Relaxed structures: P63/mmc Os(0001) on Fm-3m HfB12(111)

4 cells of Os(0001) on 1 of HfB12(111), with [1-210] along [10-1]; the film is strained by −4.6% and −4.6% in the plane and +2.1% along its normal. The learned potential PET-MAD placed the film on the substrate, for up to three pairs of terminations. DFT then relaxed up to 6 Å on each side of the interface, with the rest of the substrate held and the rest of the film rigid, and the same atoms of each slab alone.

The interface (B36Hf3Os24), relaxed in r2SCAN+rVV10:
63
Lattice="5.2068 0 0 -2.6034 4.5093 0 0 0 38.4" pbc="T T F"
B 2.607 0.581 7.096
B 1.802 1.966 7.098
B 3.405 1.969 7.097
Hf 5.2 0.007 7.985
B -0.868 2.506 8.349
B 0.868 2.508 8.347
B 0.001 4.012 8.347
B 1.719 0.025 9.813
B 3.486 0.025 9.816
B 0.879 1.478 9.812
B 4.325 1.479 9.815
B 1.763 3.007 9.815
B 3.441 3.008 9.816
B 0.001 1.986 11.261
B -0.883 3.517 11.262
B 0.884 3.517 11.263
Hf 2.603 1.503 11.938
B 0 1.021 12.62
B -1.719 3.999 12.62
B 1.719 3.999 12.62
B 1.768 0 14.064
B 3.439 0 14.064
B -0.884 1.531 14.064
B 0.884 1.531 14.064
B -1.719 2.978 14.064
B 1.719 2.978 14.064
B 0.877 0.512 15.507
B 4.321 0.511 15.511
B 2.598 3.494 15.507
Hf 0.024 2.992 16.398
B 1.721 0.997 16.879
B 3.482 0.995 16.879
B 2.6 2.519 16.879
B -0.838 1.496 18.324
B 0.846 1.495 18.325
B -1.72 3.026 18.319
B 1.731 3.028 18.325
B -0.878 4.484 18.319
B 0.888 4.486 18.324
Os -2.602 4.508 19.836
Os 2.603 0.021 20.413
Os 1.311 2.249 20.414
Os 3.886 2.243 20.413
Os 2.592 1.508 22.535
Os -0.017 1.502 22.576
Os -1.327 3.771 22.551
Os 1.293 3.771 22.576
Os 5.195 0.006 24.723
Os 2.594 0.004 24.768
Os 1.29 2.26 24.763
Os 3.896 2.259 24.768
Os -0.02 1.513 26.982
Os 2.584 1.513 26.982
Os -1.322 3.768 26.982
Os 1.282 3.768 26.982
Os 2.584 0.013 29.206
Os 5.187 0.013 29.206
Os 1.282 2.267 29.206
Os 3.886 2.267 29.206
Os -0.02 1.516 31.349
Os 2.584 1.516 31.349
Os -1.321 3.771 31.349
Os 1.282 3.771 31.349

The strained slab of P63/mmc Os(0001) alone (Os24), relaxed in r2SCAN+rVV10:
24
Lattice="5.2068 0 0 -2.6034 4.5093 0 0 0 24" pbc="T T F"
Os -1.294 2.246 6.518
Os 1.309 2.246 6.518
Os -2.596 4.501 6.517
Os 0.007 4.501 6.518
Os 0.008 1.494 8.656
Os 2.611 1.494 8.656
Os -1.294 3.749 8.657
Os 1.31 3.749 8.657
Os -1.294 2.246 10.845
Os 1.31 2.246 10.845
Os -2.595 4.5 10.845
Os 0.008 4.5 10.845
Os -0.005 1.501 13.095
Os 2.598 1.501 13.095
Os -1.307 3.756 13.095
Os 1.297 3.756 13.095
Os 2.599 0.001 15.32
Os 5.202 0.001 15.32
Os 1.297 2.256 15.32
Os 3.9 2.256 15.32
Os -0.005 1.505 17.463
Os 2.598 1.505 17.463
Os -1.307 3.759 17.463
Os 1.297 3.759 17.463

The interface (B36Hf3Os24), relaxed in r2SCAN+rVV10:
63
Lattice="5.2068 0 0 -2.6034 4.5093 0 0 0 38.4" pbc="T T F"
B -1.231 4.288 7.044
B 0.519 1.277 7.054
B 4.021 1.313 7.344
B 1.444 2.669 7.43
B 3.189 2.789 7.368
B 0.443 4.391 7.408
B 0.035 1.965 8.672
B -0.87 3.58 8.676
B 0.853 3.489 8.812
Hf 2.595 1.493 9.573
B 0 1.025 10.09
B -1.711 4.015 10.092
B 1.728 3.997 10.13
B 1.768 0 11.555
B 3.439 0 11.555
B -0.884 1.531 11.555
B 0.884 1.531 11.555
B -1.719 2.978 11.555
B 1.719 2.978 11.555
B 0.884 0.51 12.999
B 4.323 0.51 12.999
B 2.603 3.488 12.999
Hf 0 3.006 13.681
B 1.724 0.988 14.361
B 3.492 0.99 14.352
B 2.61 2.521 14.36
B -0.839 1.505 15.802
B 0.837 1.502 15.81
B -1.718 3.034 15.805
B 1.719 3.031 15.809
B -0.884 4.478 15.801
B 0.879 4.482 15.799
B 2.594 0.492 17.256
B 1.714 2.018 17.265
B 3.477 2.014 17.258
Hf 2.608 4.497 17.755
B -0.889 2.502 18.639
B 0.878 2.503 18.641
B -0.01 4.03 18.637
Os -0.011 1.5 20.428
Os -1.313 3.769 20.442
Os 1.301 3.773 20.43
Os 2.6 1.511 20.503
Os 2.599 0.012 22.629
Os 1.3 2.26 22.625
Os 3.897 2.26 22.629
Os 5.201 0.008 22.682
Os -0.008 1.514 24.824
Os 2.593 1.514 24.81
Os -1.311 3.768 24.825
Os 1.294 3.766 24.825
Os 0.006 0.002 27.068
Os 2.609 0.002 27.068
Os -1.296 2.256 27.068
Os 1.308 2.256 27.068
Os 0.009 1.506 29.293
Os 2.612 1.506 29.293
Os -1.293 3.76 29.293
Os 1.31 3.76 29.293
Os 0.009 0.003 31.436
Os 2.613 0.003 31.436
Os -1.293 2.258 31.436
Os 1.311 2.258 31.436
